Relaxed crystal structures

Ti2Si2O7 (C2/m), relaxed in r2SCAN+U+rVV10:
{"group": "C2/m", "cell": {"a": 6.395, "b": 8.408, "c": 4.594, "beta": 101.97}, "sites": [["Ti", "4g", 0, 0.3099, 0], ["Si", "4i", 0.2286, 0, 0.4073], ["O", "2c", 0, 0, 0.5], ["O", "4i", 0.3961, 0, 0.7259], ["O", "8j", 0.2401, 0.1594, 0.2081]]}

Ca4Ti3O10 (Pbca), relaxed in r2SCAN+U+rVV10:
{"group": "Pbca", "cell": {"a": 5.379, "b": 5.439, "c": 26.987}, "sites": [["Ca", "8c", 0.0061, 0.0402, 0.4302], ["Ca", "8c", 0.0074, 0.5392, 0.7946], ["Ti", "4a", 0, 0, 0], ["Ti", "8c", -0.0003, 0.0046, 0.858], ["O", "8c", 0.0642, 0.519, 0.2876], ["O", "8c", 0.0751, 0.5185, 0.5704], ["O", "8c", 0.2097, 0.711, 0.1512], ["O", "8c", 0.2096, 0.7084, 0.8694], ["O", "8c", 0.208, 0.7084, 0.9889]]}

CaTi(BO3)2 (R-3), relaxed in r2SCAN+U+rVV10:
{"group": "R-3", "cell": {"a": 4.809, "c": 15.518}, "sites": [["Ca", "3a", 0, 0, 0], ["Ti", "3b", 0, 0, 0.5], ["B", "6c", 0, 0, 0.2388], ["O", "18f", 0.0275, 0.4068, 0.9074]]}

LiAlTiO4 (Imma), relaxed in r2SCAN+U+rVV10:
{"group": "Imma", "cell": {"a": 5.67, "b": 5.876, "c": 8.164}, "sites": [["Li", "4e", 0, 0.25, 0.632], ["Al", "4c", 0.25, 0.25, 0.25], ["Ti", "4a", 0, 0, 0], ["O", "8h", 0, 0.0335, 0.2381], ["O", "8i", 0.2299, 0.25, 0.0126]]}

LiAlTiO4 (P4322), relaxed in r2SCAN+U+rVV10:
{"group": "P4_322", "cell": {"a": 5.775, "c": 8.145}, "sites": [["Li", "4c", 0.2503, 0.2503, 0.625], ["Al", "4a", 0, 0.2394, 0], ["Ti", "4b", 0.5, 0.2344, 0], ["O", "8d", 0.9796, 0.756, 0.7332], ["O", "8d", 0.5313, 0.2446, 0.7597]]}

Ga2Si2O7 (C2/m), no spin, relaxed in r2SCAN+U+rVV10:
{"group": "C2/m", "cell": {"a": 6.249, "b": 8.062, "c": 4.659, "beta": 104.84}, "sites": [["Ga", "4g", 0, 0.3108, 0], ["Si", "4i", 0.2262, 0, 0.4046], ["O", "2c", 0, 0, 0.5], ["O", "4i", 0.4081, 0, 0.7288], ["O", "8j", 0.2317, 0.1672, 0.2097]]}

Cr2Si2O7 (C2/m), relaxed in r2SCAN+U+rVV10:
{"group": "C2/m", "cell": {"a": 6.168, "b": 8.226, "c": 4.606, "beta": 101.46}, "sites": [["Cr", "4g", 0, 0.3147, 0], ["Si", "4i", 0.2326, 0, 0.4054], ["O", "2c", 0, 0, 0.5], ["O", "4i", 0.399, 0, 0.732], ["O", "8j", 0.2412, 0.1657, 0.2132]]}
